Relaxed structures: P63/mmc Mo2GaC(0001) on P-4m2 Si3Ge(112) [diamond structure (110)]

10 cells of Mo2GaC(0001) on 2 of Si3Ge(112), with [1-100] along [1-10]; the film is strained by +3.7% and +1.8% in the plane and −3.6% along its normal. The learned potential PET-MAD placed the film on the substrate, for up to three pairs of terminations. DFT then relaxed up to 6 Å on each side of the interface, with the rest of the substrate held and the rest of the film rigid, and the same atoms of each slab alone.

The strained slab of P63/mmc Mo2GaC(0001) alone (20 C, 20 Ga and 40 Mo atoms), relaxed in r2SCAN+rVV10:
80
Lattice="5.4703 0 0 0 15.5087 0 0 0 24" pbc="T T F"
Mo 1.996 0.818 6.722
Mo 4.731 2.369 6.722
Mo 1.996 3.92 6.722
Mo 4.731 5.471 6.722
Mo 1.996 7.022 6.722
Mo 4.731 8.572 6.722
Mo 1.996 10.123 6.722
Mo 4.731 11.674 6.722
Mo 1.996 13.225 6.722
Mo 4.731 14.776 6.722
C 0.172 0.818 7.767
C 2.907 2.369 7.767
C 0.172 3.92 7.767
C 2.907 5.471 7.767
C 0.172 7.022 7.767
C 2.907 8.572 7.767
C 0.172 10.123 7.767
C 2.907 11.674 7.767
C 0.172 13.225 7.767
C 2.907 14.776 7.767
Mo 3.812 0.818 8.934
Mo 1.077 2.369 8.934
Mo 3.812 3.92 8.934
Mo 1.077 5.471 8.934
Mo 3.812 7.022 8.934
Mo 1.077 8.573 8.934
Mo 3.812 10.123 8.934
Mo 1.077 11.674 8.934
Mo 3.812 13.225 8.934
Mo 1.077 14.776 8.934
Ga 2.004 0.818 10.946
Ga 4.74 2.369 10.946
Ga 2.004 3.92 10.946
Ga 4.74 5.47 10.946
Ga 2.004 7.021 10.946
Ga 4.74 8.572 10.946
Ga 2.004 10.123 10.946
Ga 4.74 11.674 10.946
Ga 2.004 13.225 10.946
Ga 4.74 14.776 10.946
Mo 3.821 0.819 12.959
Mo 1.085 2.369 12.959
Mo 3.821 3.92 12.959
Mo 1.085 5.471 12.959
Mo 3.821 7.022 12.959
Mo 1.085 8.573 12.959
Mo 3.821 10.124 12.959
Mo 1.085 11.675 12.959
Mo 3.821 13.226 12.959
Mo 1.085 14.776 12.959
C 0.172 0.818 14.091
C 2.907 2.369 14.091
C 0.172 3.92 14.091
C 2.907 5.471 14.091
C 0.172 7.022 14.091
C 2.907 8.572 14.091
C 0.172 10.123 14.091
C 2.907 11.674 14.091
C 0.172 13.225 14.091
C 2.907 14.776 14.091
Mo 1.99 0.818 15.215
Mo 4.726 2.369 15.215
Mo 1.99 3.92 15.215
Mo 4.726 5.471 15.215
Mo 1.99 7.022 15.215
Mo 4.726 8.573 15.215
Mo 1.99 10.124 15.215
Mo 4.726 11.675 15.215
Mo 1.99 13.225 15.215
Mo 4.726 14.776 15.215
Ga 3.799 0.822 17.262
Ga 1.064 2.373 17.262
Ga 3.799 3.924 17.262
Ga 1.064 5.475 17.262
Ga 3.799 7.026 17.262
Ga 1.064 8.576 17.262
Ga 3.799 10.127 17.262
Ga 1.064 11.678 17.262
Ga 3.799 13.229 17.262
Ga 1.064 14.78 17.262
